Relaxed crystal structures

Li6Dy4S9 (R3m), relaxed in r2SCAN:
{"group": "R3m", "cell": {"a": 3.938, "c": 87.087}, "sites": [["S", "3a", 0, 0, 0], ["Li", "3a", 0, 0, 0.6668], ["Li", "3a", 0, 0, 0.3513], ["Li", "3a", 0, 0, 0.3151], ["S", "3a", 0, 0, 0.377], ["Dy", "3a", 0, 0, 0.7274], ["S", "3a", 0, 0, 0.0783], ["Li", "3a", 0, 0, 0.4294], ["S", "3a", 0, 0, 0.7804], ["Dy", "3a", 0, 0, 0.1313], ["S", "3a", 0, 0, 0.4821], ["Li", "3a", 0, 0, 0.8332], ["S", "3a", 0, 0, 0.1842], ["Dy", "3a", 0, 0, 0.5351], ["S", "3a", 0, 0, 0.8859], ["Li", "3a", 0, 0, 0.237], ["S", "3a", 0, 0, 0.5881], ["Dy", "3a", 0, 0, 0.939], ["S", "3a", 0, 0, 0.2894]]}

Li7DyS5 (P3m1), relaxed in r2SCAN:
{"group": "P3m1", "cell": {"a": 4.004, "c": 16.451}, "sites": [["Dy", "1c", "2/3", "1/3", 0.0826], ["Li", "1b", "1/3", "2/3", 0.2444], ["Li", "1a", 0, 0, 0.3464], ["Li", "1c", "2/3", "1/3", 0.446], ["Li", "1b", "1/3", "2/3", 0.5477], ["Li", "1a", 0, 0, 0.648], ["Li", "1c", "2/3", "1/3", 0.7489], ["Li", "1b", "1/3", "2/3", 0.8468], ["S", "1b", "1/3", "2/3", 0.0054], ["S", "1a", 0, 0, 0.188], ["S", "1b", "1/3", "2/3", 0.3891], ["S", "1c", "2/3", "1/3", 0.5908], ["S", "1a", 0, 0, 0.7932]]}

Li6Dy4S9 (R3m), relaxed in r2SCAN:
{"group": "R3m", "cell": {"a": 3.925, "c": 84.918}, "sites": [["S", "3a", 0, 0, 0], ["Li", "3a", 0, 0, 0.3301], ["Li", "3a", 0, 0, 0.6841], ["Li", "3a", 0, 0, 0.6462], ["S", "3a", 0, 0, 0.3707], ["Dy", "3a", 0, 0, 0.0547], ["S", "3a", 0, 0, 0.74], ["Li", "3a", 0, 0, 0.423], ["S", "3a", 0, 0, 0.1098], ["Dy", "3a", 0, 0, 0.7939], ["S", "3a", 0, 0, 0.4793], ["Li", "3a", 0, 0, 0.1611], ["S", "3a", 0, 0, 0.1883], ["Dy", "3a", 0, 0, 0.5386], ["S", "3a", 0, 0, 0.8907], ["Li", "3a", 0, 0, 0.2403], ["S", "3a", 0, 0, 0.5939], ["Dy", "3a", 0, 0, 0.9447], ["S", "3a", 0, 0, 0.2966]]}

Li6Dy4S9 (P3m1), relaxed in r2SCAN:
{"group": "P3m1", "cell": {"a": 3.924, "c": 28.375}, "sites": [["S", "1a", 0, 0, 0], ["Li", "1b", "1/3", "2/3", 0.9881], ["Li", "1c", "2/3", "1/3", 0.0495], ["Li", "1c", "2/3", "1/3", 0.9383], ["S", "1c", "2/3", "1/3", 0.1312], ["Dy", "1a", 0, 0, 0.1821], ["S", "1b", "1/3", "2/3", 0.2383], ["Li", "1c", "2/3", "1/3", 0.2868], ["S", "1a", 0, 0, 0.3481], ["Dy", "1b", "1/3", "2/3", 0.3999], ["S", "1c", "2/3", "1/3", 0.456], ["Li", "1a", 0, 0, 0.5046], ["S", "1b", "1/3", "2/3", 0.5654], ["Dy", "1c", "2/3", "1/3", 0.6172], ["S", "1a", 0, 0, 0.6732], ["Li", "1b", "1/3", "2/3", 0.7216], ["S", "1c", "2/3", "1/3", 0.7825], ["Dy", "1a", 0, 0, 0.8343], ["S", "1b", "1/3", "2/3", 0.8901]]}

Li7DyS5 (P2/m), relaxed in r2SCAN:
{"group": "P2/m", "cell": {"a": 6.92, "b": 3.985, "c": 16.512, "beta": 90.19}, "sites": [["Dy", "1a", 0, 0, 0], ["Dy", "1e", 0.5, 0.5, 0], ["S", "2m", 0.3362, 0, 0.0894], ["S", "2n", 0.8303, 0.5, 0.0926], ["Li", "2m", 0.6582, 0, 0.1549], ["Li", "2m", 0.3049, 0, 0.2445], ["Li", "2n", 0.8461, 0.5, 0.2534], ["S", "2m", 0.6638, 0, 0.2963], ["S", "2n", 0.1641, 0.5, 0.3034], ["Li", "2m", 0.0019, 0, 0.3527], ["Li", "2n", 0.4926, 0.5, 0.3485], ["Li", "2m", 0.6656, 0, 0.4499], ["Li", "2n", 0.1662, 0.5, 0.4501], ["S", "1c", 0, 0, 0.5], ["S", "1h", 0.5, 0.5, 0.5]]}

Li7DyS5 (P2/m), relaxed in r2SCAN:
{"group": "P2/m", "cell": {"a": 6.843, "b": 3.977, "c": 16.302, "beta": 97.7}, "sites": [["Dy", "2m", 0.069, 0, 0.1991], ["Li", "2n", 0.57, 0.5, 0.1987], ["Li", "2m", 0.6747, 0, 0.0539], ["Li", "2n", 0.1929, 0.5, 0.0494], ["Li", "2m", 0.463, 0, 0.345], ["Li", "2n", 0.9391, 0.5, 0.348], ["Li", "2m", 0.8205, 0, 0.4481], ["Li", "2n", 0.3152, 0.5, 0.4493], ["S", "2m", 0.3596, 0, 0.1002], ["S", "2n", 0.8738, 0.5, 0.1036], ["S", "2m", 0.7736, 0, 0.2954], ["S", "2n", 0.2627, 0.5, 0.2958], ["S", "1g", 0.5, 0, 0.5], ["S", "1f", 0, 0.5, 0.5]]}
